Relaxed point defects in Tm2TiO5 (Pnma)

Each is one defect in a periodic cell, named by the atoms that it adds and removes. Nearby atoms may have rearranged, and its site needn't be the most stable one. Unless it was free, the lattice is the bulk crystal's, which may come from another functional.

One interstitial Ag atom (AgO60Ti12Tm24, charge +2, atomic moments summing to 0.9 μB), loosely relaxed in r2SCAN:
97
Lattice="10.1788 0 0 0 10.8595 0 0 0 11.119" pbc="T T T"
O 2.292 0.9 0.507
O 2.249 4.575 0.496
O 2.035 8.063 0.48
Tm 3.699 2.721 0.635
Tm 3.74 6.314 0.654
Tm 3.776 10.028 0.665
O 5.046 0.909 1.16
O 4.985 4.519 1.17
O 4.937 8.164 1.153
O 7.791 0.889 1.271
Ti 8.446 2.697 1.307
O 7.658 4.528 1.26
O 7.645 8.108 1.317
Ti 8.432 9.929 1.336
Ti 8.279 6.273 1.459
O 10.174 2.725 1.721
O 10.162 9.903 1.758
O 10.061 6.334 1.896
Tm 1.209 0.902 2.496
O 2.534 2.707 2.54
Tm 1.244 4.494 2.532
O 2.551 9.952 2.539
O 2.501 6.349 2.557
Tm 1.258 8.188 2.636
O 7.613 2.726 2.997
O 7.6 9.949 3.023
Tm 6.321 0.91 3.073
Tm 6.23 4.476 3.105
O 7.509 6.313 3.105
Tm 6.241 8.171 3.112
O 5.093 2.682 3.873
O 5.068 6.325 3.861
O 5.102 9.987 3.868
O 2.654 0.906 4.275
Ti 3.356 2.695 4.266
O 2.691 4.509 4.284
Ti 3.346 6.325 4.267
O 2.709 8.163 4.32
Ti 3.371 9.985 4.274
O 10.134 0.902 4.384
O 10.135 4.529 4.383
O 10.138 8.15 4.421
Tm 8.831 2.714 4.916
Tm 8.816 6.326 4.931
Tm 8.815 9.969 4.924
O 7.403 0.92 5.039
O 7.388 4.496 5.04
O 7.402 8.159 5.038
O 2.814 2.703 6.075
O 2.816 6.324 6.076
O 2.828 9.987 6.075
Tm 1.385 0.909 6.199
Tm 1.402 4.515 6.19
Tm 1.399 8.156 6.183
O 0.083 2.723 6.73
O 0.077 6.332 6.693
O 0.081 9.954 6.73
Ti 6.861 0.93 6.848
O 7.563 2.718 6.84
Ti 6.846 4.498 6.842
O 7.506 6.32 6.795
Ti 6.872 8.16 6.847
O 7.525 9.975 6.83
O 5.125 0.941 7.242
O 5.116 4.495 7.247
O 5.149 8.158 7.253
Tm 3.895 2.712 8.04
Tm 3.978 6.313 8.002
O 2.707 8.17 8.009
Tm 3.987 10.007 8.009
O 2.603 0.897 8.118
O 2.62 4.535 8.089
Tm 8.959 6.294 8.479
O 7.684 0.916 8.574
Tm 9.009 2.722 8.62
O 7.667 4.531 8.576
O 7.716 8.134 8.557
Tm 8.973 9.989 8.582
O 0.154 8.149 9.218
O 0.044 0.898 9.393
O 0.059 4.58 9.356
Ti 1.936 8.209 9.655
Ti 1.771 0.925 9.809
O 2.427 2.733 9.844
Ti 1.79 4.553 9.777
O 2.574 6.375 9.797
O 2.557 9.953 9.855
O 5.231 9.964 9.944
O 5.169 2.713 9.954
O 5.282 6.319 9.961
Tm 6.44 4.454 10.449
Tm 6.518 0.902 10.48
Tm 6.477 8.169 10.46
O 7.925 2.723 10.609
O 8.181 6.419 10.635
O 7.969 9.908 10.617
Ag 0.018 7.241 11.116

One interstitial Ag atom (AgO60Ti12Tm24, charge +3), relaxed in HSE06:
97
Lattice="10.1788 0 0 0 10.8595 0 0 0 11.119" pbc="T T T"
O 2.296 0.899 0.496
O 2.254 4.578 0.479
O 1.813 7.975 0.474
Tm 3.683 2.717 0.632
Tm 3.767 6.276 0.673
Tm 3.813 10.078 0.688
O 4.866 8.172 1.13
O 5.067 0.928 1.163
O 4.982 4.498 1.168
O 7.647 4.585 1.217
O 7.812 0.899 1.288
Ti 8.441 2.714 1.306
O 7.571 8.089 1.309
Ti 8.41 9.94 1.347
Ti 8.249 6.302 1.48
O 10.154 2.739 1.709
O 10.063 6.399 1.793
O 10.123 9.896 1.763
Tm 1.193 0.902 2.489
O 2.517 2.708 2.54
Tm 1.253 4.49 2.519
O 2.533 9.951 2.528
O 2.481 6.356 2.56
Tm 1.244 8.204 2.662
O 7.608 2.753 2.982
O 7.584 9.941 3.023
Tm 6.33 0.923 3.088
Tm 6.225 4.477 3.118
O 7.534 6.316 3.119
Tm 6.223 8.179 3.134
O 5.051 6.325 3.832
O 5.078 9.999 3.85
O 5.075 2.691 3.871
O 2.647 0.907 4.26
Ti 3.349 2.694 4.258
O 2.697 4.509 4.271
Ti 3.342 6.325 4.255
O 2.714 8.167 4.311
Ti 3.362 9.994 4.262
O 10.133 0.895 4.392
O 10.138 4.549 4.366
O 10.131 8.146 4.426
Tm 8.833 2.72 4.92
Tm 8.807 9.969 4.935
Tm 8.815 6.324 4.956
O 7.404 0.926 5.052
O 7.381 4.494 5.056
O 7.385 8.159 5.054
O 2.81 2.697 6.062
O 2.831 6.323 6.061
O 2.834 9.99 6.058
Tm 1.381 0.903 6.194
Tm 1.41 4.516 6.181
Tm 1.404 8.158 6.158
O 0.083 2.727 6.72
O 0.088 6.337 6.689
O 0.078 9.934 6.748
O 7.508 6.315 6.804
O 7.522 9.975 6.844
Ti 6.867 0.929 6.857
O 7.569 2.717 6.857
Ti 6.856 4.49 6.854
Ti 6.877 8.157 6.861
O 5.14 0.934 7.242
O 5.139 4.485 7.264
O 5.168 8.155 7.283
Tm 3.886 2.7 8.026
Tm 3.996 6.302 7.982
O 2.689 8.165 7.995
Tm 3.993 10.007 7.995
O 2.607 0.869 8.131
O 2.634 4.541 8.091
Tm 8.977 6.279 8.454
O 7.696 0.915 8.576
Tm 9.022 2.721 8.625
O 7.683 4.536 8.589
O 7.739 8.126 8.556
Tm 8.963 9.995 8.596
O 0.095 4.582 9.343
O 0.16 8.089 9.324
O 0.06 0.884 9.407
Ti 1.973 8.183 9.634
Ti 1.774 0.909 9.808
O 2.407 2.723 9.827
Ti 1.806 4.542 9.766
O 2.642 6.391 9.802
O 2.568 9.902 9.894
O 5.234 9.986 9.946
O 5.147 2.694 9.952
O 5.35 6.309 9.984
Tm 6.4 4.403 10.427
Tm 6.444 8.209 10.44
Tm 6.531 0.906 10.483
O 7.917 2.722 10.619
O 8.423 6.509 10.642
O 7.957 9.905 10.635
Ag 0.026 7.242 11.118

One interstitial Ag atom (AgO60Ti12Tm24, charge +2, atomic moments summing to 0.9 μB), relaxed in HSE06:
97
Lattice="10.1788 0 0 0 10.8595 0 0 0 11.119" pbc="T T T"
O 2.292 0.897 0.491
O 2.254 4.571 0.483
O 2.013 8.055 0.469
Tm 3.701 2.719 0.627
Tm 3.742 6.308 0.647
Tm 3.774 10.028 0.659
O 4.933 8.162 1.15
O 5.048 0.905 1.16
O 4.99 4.518 1.168
O 7.791 0.895 1.283
Ti 8.439 2.703 1.316
O 7.663 4.541 1.268
O 7.644 8.11 1.327
Ti 8.423 9.936 1.344
Ti 8.285 6.281 1.465
O 10.155 2.727 1.717
O 10.14 9.905 1.755
O 10.054 6.339 1.885
Tm 1.207 0.903 2.488
O 2.525 2.708 2.537
Tm 1.244 4.497 2.522
O 2.54 9.953 2.54
O 2.495 6.352 2.557
Tm 1.252 8.191 2.632
O 7.605 2.727 3
O 7.59 9.952 3.025
Tm 6.319 0.912 3.082
Tm 6.232 4.479 3.11
O 7.508 6.315 3.099
Tm 6.241 8.173 3.117
O 5.074 2.69 3.871
O 5.052 6.326 3.863
O 5.083 9.986 3.869
O 2.656 0.908 4.265
Ti 3.349 2.698 4.256
O 2.691 4.512 4.273
Ti 3.342 6.326 4.26
O 2.707 8.164 4.311
Ti 3.363 9.985 4.268
O 10.137 0.9 4.385
O 10.14 4.529 4.383
O 10.144 8.151 4.423
Tm 8.833 2.714 4.922
Tm 8.821 6.326 4.937
Tm 8.816 9.967 4.931
O 7.402 8.156 5.049
O 7.403 0.918 5.054
O 7.389 4.498 5.05
O 2.814 2.705 6.061
O 2.815 6.324 6.065
O 2.827 9.986 6.064
Tm 1.384 0.909 6.192
Tm 1.401 4.515 6.183
Tm 1.398 8.156 6.178
O 0.08 2.721 6.729
O 0.074 6.329 6.692
O 0.077 9.955 6.732
O 7.562 2.715 6.848
Ti 6.854 4.497 6.846
O 7.513 6.318 6.803
O 7.528 9.971 6.841
Ti 6.868 0.925 6.858
Ti 6.877 8.156 6.854
O 5.142 0.935 7.243
O 5.134 4.498 7.245
O 5.166 8.154 7.252
Tm 3.897 2.712 8.032
Tm 3.977 6.309 7.998
O 2.712 8.166 8.015
Tm 3.986 10.004 8.004
O 2.612 0.895 8.114
O 2.626 4.533 8.091
Tm 8.965 6.292 8.482
O 7.69 0.914 8.577
Tm 9.008 2.719 8.626
O 7.676 4.531 8.574
O 7.724 8.131 8.557
Tm 8.973 9.986 8.593
O 0.166 8.143 9.228
O 0.061 0.896 9.398
O 0.075 4.579 9.36
Ti 1.934 8.203 9.649
Ti 1.777 0.921 9.798
O 2.426 2.729 9.832
Ti 1.793 4.548 9.771
O 2.572 6.374 9.79
O 2.553 9.944 9.845
O 5.228 9.967 9.947
O 5.168 2.718 9.955
O 5.286 6.319 9.965
Tm 6.516 0.905 10.488
Tm 6.443 4.456 10.455
Tm 6.476 8.175 10.467
O 7.924 2.725 10.623
O 8.203 6.432 10.645
O 7.962 9.912 10.632
Ag 0.019 7.242 11.116

One interstitial Ag atom (AgO60Ti12Tm24, charge +1), relaxed in HSE06:
97
Lattice="10.1788 0 0 0 10.8595 0 0 0 11.119" pbc="T T T"
Ag 9.863 8.151 0.093
O 2.273 0.886 0.495
O 2.273 4.546 0.495
O 2.238 8.146 0.474
Tm 3.698 2.716 0.626
Tm 3.71 6.33 0.633
Tm 3.71 9.962 0.633
O 5.014 0.906 1.173
O 5.014 4.527 1.173
O 5.008 8.146 1.176
O 7.715 0.921 1.294
Ti 8.425 2.717 1.321
O 7.716 4.513 1.293
O 7.717 8.147 1.319
Ti 8.369 6.283 1.375
Ti 8.368 10.011 1.376
O 10.147 2.716 1.711
O 10.112 6.351 1.754
O 10.111 9.941 1.754
Tm 1.217 0.913 2.499
O 2.512 2.717 2.546
Tm 1.216 4.519 2.5
O 2.513 6.342 2.565
Tm 1.264 8.146 2.605
O 2.513 9.95 2.565
O 7.594 2.716 3.018
O 7.554 6.323 3.044
O 7.553 9.969 3.044
Tm 6.263 0.927 3.093
Tm 6.264 4.506 3.093
Tm 6.262 8.146 3.103
O 5.062 2.716 3.879
O 5.064 6.325 3.888
O 5.064 9.967 3.888
O 2.666 0.912 4.278
Ti 3.336 2.716 4.261
O 2.666 4.521 4.278
Ti 3.345 6.322 4.277
O 2.696 8.146 4.321
Ti 3.345 9.97 4.277
O 10.125 0.908 4.379
O 10.124 4.524 4.38
O 10.146 8.146 4.417
Tm 8.809 2.716 4.928
Tm 8.805 6.326 4.937
Tm 8.805 9.966 4.937
O 7.383 0.914 5.058
O 7.384 4.519 5.058
O 7.401 8.146 5.058
O 2.794 2.716 6.063
O 2.791 6.32 6.075
O 2.791 9.971 6.075
Tm 1.372 0.914 6.188
Tm 1.372 4.519 6.188
Tm 1.373 8.146 6.214
O 0.054 2.716 6.733
O 0.047 6.313 6.711
O 0.047 9.978 6.711
O 7.525 2.716 6.843
O 7.507 6.324 6.837
O 7.507 9.967 6.837
Ti 6.837 0.922 6.86
Ti 6.837 4.51 6.86
Ti 6.86 8.146 6.868
O 5.113 0.927 7.246
O 5.113 4.506 7.245
O 5.146 8.146 7.247
Tm 3.875 2.716 8.048
Tm 3.935 6.304 8.026
Tm 3.935 9.988 8.026
O 2.585 0.91 8.106
O 2.586 4.522 8.106
O 2.704 8.146 8.057
O 7.656 0.913 8.575
Tm 8.973 2.716 8.631
O 7.656 4.52 8.575
Tm 8.956 6.304 8.571
O 7.694 8.146 8.578
Tm 8.956 9.988 8.57
O 0.161 8.145 9.104
O 0.028 0.889 9.399
O 0.029 4.543 9.399
Ti 1.876 8.145 9.7
Ti 1.75 0.905 9.798
O 2.405 2.716 9.843
Ti 1.75 4.528 9.798
O 2.476 6.339 9.81
O 2.475 9.952 9.81
O 5.143 2.717 9.954
O 5.173 6.333 9.953
O 5.172 9.959 9.953
Tm 6.458 0.916 10.49
Tm 6.458 4.517 10.49
Tm 6.448 8.146 10.494
O 7.896 2.716 10.627
O 7.927 6.352 10.641
O 7.926 9.941 10.642

One interstitial Ag atom (AgO60Ti12Tm24, atomic moments summing to 0.8 μB), loosely relaxed in HSE06:
97
Lattice="10.1788 0 0 0 10.8595 0 0 0 11.119" pbc="T T T"
O 2.273 0.895 0.503
O 2.273 4.537 0.503
O 2.325 8.146 0.498
Tm 3.707 2.716 0.625
Tm 3.71 6.336 0.64
Tm 3.71 9.956 0.64
O 5.029 0.914 1.173
O 5.029 4.519 1.173
O 5.003 8.146 1.178
O 7.744 0.907 1.286
Ti 8.438 2.716 1.321
O 7.743 4.526 1.286
O 7.648 8.145 1.334
Ti 8.409 6.319 1.385
Ti 8.41 9.973 1.387
O 10.16 2.716 1.716
O 10.1 6.253 1.948
O 10.098 10.04 1.957
Tm 1.224 0.92 2.525
Tm 1.224 4.514 2.524
Tm 1.211 8.147 2.526
O 2.548 2.717 2.553
O 2.52 6.339 2.56
O 2.52 9.954 2.56
O 7.597 2.716 3.01
O 7.54 6.328 3.037
O 7.538 9.963 3.037
Tm 6.276 0.919 3.08
Tm 6.276 4.513 3.08
Tm 6.245 8.146 3.102
O 5.076 2.716 3.888
O 5.05 6.327 3.89
O 5.05 9.965 3.891
O 2.673 0.91 4.294
Ti 3.352 2.716 4.268
O 2.673 4.523 4.294
Ti 3.328 6.34 4.277
O 2.658 8.146 4.313
Ti 3.328 9.952 4.277
O 10.135 0.951 4.405
O 10.134 4.483 4.403
O 10.136 8.145 4.428
Tm 8.815 2.716 4.935
Tm 8.823 6.323 4.902
Tm 8.824 9.969 4.901
O 7.382 0.915 5.049
O 7.381 4.518 5.049
O 7.402 8.146 5.049
O 2.806 2.716 6.075
O 2.782 6.33 6.085
O 2.782 9.962 6.085
Tm 1.376 0.919 6.193
Tm 1.376 4.513 6.193
Tm 1.346 8.146 6.268
O 0.039 6.271 6.681
O 0.039 10.021 6.681
O 0.056 2.717 6.753
O 7.52 2.716 6.838
O 7.511 6.325 6.821
O 7.511 9.967 6.821
Ti 6.836 0.917 6.851
Ti 6.835 4.516 6.851
Ti 6.859 8.146 6.853
O 5.113 0.921 7.24
O 5.113 4.513 7.24
O 5.145 8.146 7.235
Tm 3.918 6.319 8.038
Tm 3.918 9.973 8.038
O 2.592 0.909 8.118
Tm 3.881 2.716 8.057
O 2.592 4.524 8.118
O 2.711 8.146 8.092
Tm 8.968 6.31 8.54
Tm 8.968 9.982 8.54
O 7.654 0.911 8.566
Tm 8.969 2.716 8.626
O 7.654 4.522 8.567
O 7.683 8.146 8.568
O 0.194 8.144 8.856
O 0.027 0.895 9.392
O 0.027 4.537 9.393
Ti 1.747 0.903 9.808
O 2.413 2.716 9.846
Ti 1.747 4.529 9.808
O 2.457 6.337 9.829
Ti 1.836 8.146 9.76
O 2.457 9.955 9.829
O 5.155 2.717 9.953
O 5.174 6.332 9.955
O 5.174 9.96 9.955
Tm 6.477 0.907 10.497
Tm 6.477 4.525 10.497
Tm 6.439 8.146 10.498
O 7.902 2.716 10.626
O 7.939 6.357 10.632
O 7.937 9.936 10.632
Ag 9.7 8.15 10.97

One interstitial Ag atom (AgO60Ti12Tm24, charge -1), relaxed in HSE06:
97
Lattice="10.1788 0 0 0 10.8595 0 0 0 11.119" pbc="T T T"
Ag 0.521 9.955 0.245
O 2.295 0.896 0.5
O 2.296 4.526 0.501
O 2.295 8.153 0.501
Tm 3.702 2.708 0.621
Tm 3.702 6.342 0.621
Tm 3.76 9.955 0.627
O 5.037 0.911 1.171
O 5.038 4.526 1.175
O 5.037 8.139 1.171
O 7.768 0.907 1.285
Ti 8.452 2.712 1.31
O 7.778 4.526 1.275
Ti 8.452 6.338 1.31
O 7.768 8.144 1.285
Ti 8.395 9.955 1.324
O 10.172 2.714 1.726
O 10.172 6.335 1.727
Tm 1.232 4.525 2.504
O 9.951 9.957 2.502
Tm 1.214 0.921 2.595
O 2.539 2.719 2.567
O 2.539 6.331 2.567
Tm 1.214 8.13 2.595
O 2.512 9.956 2.557
O 7.598 2.719 2.998
O 7.598 6.33 2.998
O 7.453 9.955 3
Tm 6.284 0.914 3.08
Tm 6.305 4.525 3.06
Tm 6.284 8.136 3.081
O 5.076 2.726 3.891
O 5.077 6.322 3.891
O 5.041 9.957 3.905
O 2.678 0.911 4.315
Ti 3.353 2.716 4.282
O 2.679 4.525 4.295
Ti 3.354 6.334 4.282
O 2.68 8.14 4.314
Ti 3.327 9.955 4.288
O 10.134 4.527 4.353
O 10.177 1.03 4.469
O 10.177 8.026 4.469
Tm 8.91 9.957 4.738
Tm 8.815 2.736 4.93
Tm 8.816 6.316 4.929
O 7.434 0.901 5.03
O 7.375 4.527 5.042
O 7.434 8.151 5.03
O 2.809 2.719 6.087
O 2.808 6.331 6.086
O 2.785 9.956 6.091
Tm 1.379 4.526 6.184
Tm 1.344 0.923 6.277
Tm 1.344 8.13 6.277
O 0.049 2.802 6.707
O 0.049 6.249 6.707
O 0.051 9.958 6.661
Ti 6.885 0.884 6.845
O 7.521 2.721 6.821
O 7.522 6.331 6.821
Ti 6.885 8.168 6.845
O 7.527 9.956 6.836
Ti 6.835 4.526 6.852
O 5.159 0.917 7.228
O 5.111 4.527 7.233
O 5.16 8.134 7.228
Tm 3.973 9.955 8.026
O 2.685 0.902 8.109
Tm 3.908 2.723 8.056
O 2.595 4.526 8.118
Tm 3.909 6.329 8.056
O 2.686 8.149 8.109
O 7.68 0.909 8.571
Tm 8.966 2.733 8.583
O 7.628 4.527 8.567
Tm 8.967 6.32 8.583
O 7.681 8.142 8.571
Tm 9.025 9.957 8.657
O 0.137 1.024 8.986
O 0.138 8.031 8.984
O 0.023 4.528 9.414
Ti 1.76 0.882 9.747
Ti 1.761 8.17 9.747
O 2.417 2.708 9.84
Ti 1.747 4.526 9.804
O 2.417 6.342 9.839
O 2.583 9.956 9.791
O 5.193 9.956 9.946
O 5.154 2.73 9.955
O 5.155 6.319 9.955
Tm 6.487 0.903 10.486
Tm 6.483 4.525 10.501
Tm 6.488 8.148 10.486
O 7.923 2.712 10.615
O 7.923 6.339 10.616
O 7.804 9.956 10.62

One interstitial Ag atom (AgO60Ti12Tm24, charge -2, atomic moments summing to 0.9 μB), loosely relaxed in HSE06:
97
Lattice="10.1788 0 0 0 10.8595 0 0 0 11.119" pbc="T T T"
O 2.259 0.917 0.526
O 2.259 4.516 0.526
O 2.414 8.146 0.516
Tm 3.708 2.716 0.622
Tm 3.697 6.338 0.625
Tm 3.696 9.954 0.625
O 5.044 0.926 1.172
O 5.044 4.506 1.172
O 5.002 8.146 1.181
O 7.794 0.899 1.291
Ti 8.45 2.716 1.322
O 7.794 4.533 1.292
O 7.591 8.146 1.339
Ti 8.439 6.379 1.37
Ti 8.438 9.914 1.37
O 10.172 2.716 1.711
O 10.043 6.22 2.201
O 10.042 10.071 2.204
Tm 1.225 0.923 2.545
Tm 1.225 4.51 2.545
Tm 1.177 8.146 2.462
O 2.567 2.716 2.561
O 2.511 6.324 2.553
O 2.511 9.968 2.553
O 7.598 2.716 3.009
O 7.498 6.345 3.01
O 7.497 9.946 3.01
Tm 6.293 0.911 3.062
Tm 6.293 4.522 3.062
Tm 6.212 8.146 3.098
O 5.088 2.716 3.889
O 5.036 6.311 3.904
O 5.036 9.98 3.905
O 2.674 0.913 4.302
Ti 3.362 2.716 4.269
O 2.674 4.519 4.302
Ti 3.308 6.356 4.279
O 2.703 8.146 4.265
Ti 3.308 9.936 4.279
O 10.145 1.01 4.42
O 10.145 4.423 4.419
O 10.16 8.145 4.479
Tm 8.861 6.32 4.828
Tm 8.862 9.972 4.827
Tm 8.811 2.716 4.946
O 7.39 0.905 5.034
O 7.389 4.528 5.034
O 7.417 8.146 5.028
O 2.827 2.716 6.072
O 2.751 6.343 6.087
O 2.751 9.949 6.088
Tm 1.38 0.93 6.194
Tm 1.38 4.503 6.194
Tm 1.265 8.146 6.427
O 0.014 6.199 6.648
O 0.013 10.093 6.647
Ti 6.846 0.902 6.844
O 0.061 2.717 6.771
O 7.516 2.716 6.824
Ti 6.846 4.531 6.844
O 7.521 6.332 6.81
Ti 6.872 8.146 6.837
O 7.521 9.96 6.81
O 5.122 0.917 7.224
O 5.122 4.516 7.224
O 5.158 8.146 7.204
O 2.588 0.933 8.103
Tm 3.889 2.716 8.063
O 2.589 4.501 8.103
Tm 3.901 6.32 8.052
O 2.753 8.146 8.11
Tm 3.901 9.972 8.052
Tm 8.986 6.33 8.542
Tm 8.986 9.962 8.542
O 7.649 0.913 8.557
Tm 8.967 2.716 8.62
O 7.649 4.52 8.557
O 0.197 8.147 8.569
O 7.661 8.146 8.578
O 0.02 0.904 9.387
O 0.02 4.529 9.388
Ti 1.75 0.902 9.816
Ti 1.75 4.531 9.816
O 2.486 6.261 9.833
Ti 1.777 8.146 9.79
O 2.486 10.032 9.833
O 2.446 2.716 9.854
O 5.162 2.717 9.946
O 5.171 6.326 9.951
O 5.171 9.965 9.951
Tm 6.498 0.898 10.511
Tm 6.498 4.535 10.511
Tm 6.436 8.146 10.5
O 7.904 2.716 10.625
O 7.875 6.33 10.627
O 7.874 9.963 10.626
Ag 9.71 8.147 10.931

One interstitial Ag atom (AgO60Ti12Tm24, charge -3), relaxed in HSE06:
97
Lattice="10.1788 0 0 0 10.8595 0 0 0 11.119" pbc="T T T"
O 2.253 0.897 0.526
O 2.254 4.534 0.526
O 2.4 8.146 0.513
Tm 3.681 2.716 0.614
Tm 3.698 6.347 0.616
Tm 3.698 9.945 0.616
O 5.036 0.927 1.17
O 5.036 4.506 1.171
O 5.019 8.145 1.178
O 7.799 0.915 1.278
Ti 8.455 2.717 1.311
O 7.799 4.518 1.279
Ti 8.469 6.359 1.319
O 7.662 8.147 1.293
Ti 8.468 9.935 1.319
O 0.002 2.716 1.699
O 10.039 6.227 2.286
O 10.037 10.064 2.29
Tm 1.18 8.146 2.5
Tm 1.222 0.912 2.554
O 2.565 2.716 2.563
Tm 1.222 4.52 2.554
O 2.526 6.325 2.556
O 2.525 9.967 2.556
O 7.604 2.716 3.003
O 7.502 6.351 2.989
O 7.501 9.941 2.99
Tm 6.307 0.901 3.056
Tm 6.307 4.531 3.056
Tm 6.255 8.146 3.079
O 5.088 2.716 3.89
O 5.047 6.314 3.908
O 5.046 9.977 3.907
O 2.677 0.911 4.307
Ti 3.364 2.716 4.273
O 2.677 4.521 4.307
Ti 3.32 6.358 4.285
O 2.711 8.146 4.267
Ti 3.32 9.934 4.285
O 10.154 1.031 4.424
O 10.155 4.403 4.423
O 10.174 8.145 4.501
Tm 8.875 6.317 4.803
Tm 8.876 9.975 4.802
Tm 8.808 2.717 4.946
O 7.396 0.899 5.029
O 7.396 4.535 5.029
O 7.432 8.146 5.027
O 2.828 2.716 6.08
O 2.756 6.344 6.091
O 2.757 9.948 6.091
Tm 1.373 0.93 6.204
Tm 1.373 4.502 6.204
Tm 1.247 8.146 6.451
O 0.012 6.176 6.64
O 0.014 10.116 6.639
Ti 6.848 0.889 6.847
O 0.055 2.717 6.758
O 7.508 2.716 6.814
Ti 6.848 4.544 6.848
O 7.528 6.337 6.815
Ti 6.889 8.146 6.844
O 7.532 9.955 6.813
O 5.122 0.914 7.231
O 5.122 4.518 7.231
O 5.168 8.147 7.216
O 2.584 0.921 8.119
Tm 3.862 2.716 8.078
O 2.584 4.512 8.12
Tm 3.901 6.333 8.055
O 2.737 8.146 8.133
Tm 3.901 9.96 8.055
O 0.193 8.146 8.481
O 7.638 0.911 8.554
Tm 8.957 2.716 8.605
O 7.639 4.521 8.554
Tm 9.023 6.343 8.604
O 7.669 8.146 8.589
Tm 9.023 9.95 8.603
O 0.002 0.949 9.335
O 0.003 4.483 9.337
Ti 1.722 0.866 9.826
Ti 1.723 4.567 9.826
O 2.497 6.297 9.818
Ti 1.718 8.146 9.808
O 2.499 9.994 9.818
O 2.392 2.715 9.865
O 5.125 2.717 9.946
O 5.152 6.324 9.949
O 5.153 9.967 9.949
Tm 6.482 0.9 10.499
Tm 6.482 4.532 10.499
Tm 6.454 8.146 10.491
O 7.89 2.717 10.613
O 7.8 6.298 10.609
O 7.801 9.994 10.608
Ag 9.778 8.148 11.004

One interstitial Cl atom (ClO60Ti12Tm24, charge -1), relaxed in r2SCAN:
97
Lattice="10.1788 0 0 0 10.8595 0 0 0 11.119" pbc="T T T"
O 2.275 0.893 0.514
O 2.274 4.539 0.514
O 2.431 8.146 0.459
Tm 3.707 2.717 0.631
Tm 3.699 6.351 0.624
Tm 3.7 9.942 0.624
O 5.034 0.928 1.176
O 5.034 4.505 1.176
O 5.012 8.146 1.192
O 7.775 0.903 1.285
Ti 8.451 2.716 1.315
O 7.775 4.529 1.285
Ti 8.425 6.361 1.336
O 7.623 8.146 1.33
Ti 8.425 9.931 1.335
O 0.01 2.716 1.704
O 10.073 6.231 2.068
O 10.074 10.06 2.061
Tm 1.224 0.92 2.536
Tm 1.224 4.511 2.536
Tm 1.207 8.146 2.507
O 2.565 2.716 2.555
O 2.518 6.338 2.55
O 2.519 9.955 2.551
O 7.607 2.716 3.013
O 7.526 6.334 3.001
O 7.527 9.958 3.001
Tm 6.288 0.914 3.062
Tm 6.287 4.519 3.063
Tm 6.234 8.146 3.091
O 5.102 2.716 3.895
O 5.06 6.321 3.902
O 5.06 9.971 3.902
O 2.676 0.907 4.305
Ti 3.365 2.717 4.276
O 2.675 4.525 4.305
Ti 3.322 6.354 4.286
O 2.677 8.146 4.293
Ti 3.321 9.938 4.287
O 10.137 0.983 4.402
O 10.138 4.449 4.403
O 10.154 8.146 4.451
Tm 8.811 2.717 4.934
Tm 8.84 6.319 4.856
Tm 8.84 9.973 4.857
O 7.391 0.902 5.035
O 7.391 4.532 5.035
O 7.415 8.146 5.029
O 2.818 2.716 6.084
O 2.759 6.348 6.104
O 2.759 9.944 6.104
Tm 1.376 0.923 6.196
Tm 1.376 4.51 6.196
Tm 1.276 8.147 6.398
O 0.012 6.205 6.658
O 0.012 10.088 6.657
Ti 6.843 0.903 6.847
O 0.063 2.716 6.772
O 7.516 2.717 6.824
Ti 6.843 4.531 6.847
O 7.525 6.337 6.821
Ti 6.872 8.146 6.841
O 7.525 9.956 6.821
O 5.104 0.919 7.236
O 5.105 4.514 7.235
O 5.143 8.146 7.212
Tm 3.92 6.311 8.045
Tm 3.92 9.981 8.046
O 2.586 0.918 8.12
Tm 3.886 2.716 8.065
O 2.586 4.515 8.12
O 2.778 8.146 8.139
O 0.277 8.147 8.52
O 7.655 0.907 8.563
Tm 8.956 2.717 8.621
O 7.655 4.526 8.563
Tm 8.98 6.35 8.582
O 7.677 8.146 8.594
Tm 8.98 9.943 8.582
O 10.172 0.896 9.422
O 10.172 4.537 9.422
Ti 1.758 8.146 9.722
Ti 1.731 0.91 9.818
Ti 1.73 4.523 9.818
O 2.379 6.334 9.82
O 2.379 9.959 9.82
O 2.409 2.717 9.859
O 5.14 2.715 9.943
O 5.128 6.325 9.948
O 5.129 9.968 9.948
Tm 6.478 0.905 10.502
Tm 6.477 4.528 10.502
Tm 6.454 8.146 10.505
O 7.886 2.717 10.616
O 7.826 6.312 10.62
O 7.83 9.98 10.619
Cl 9.962 8.14 11.106
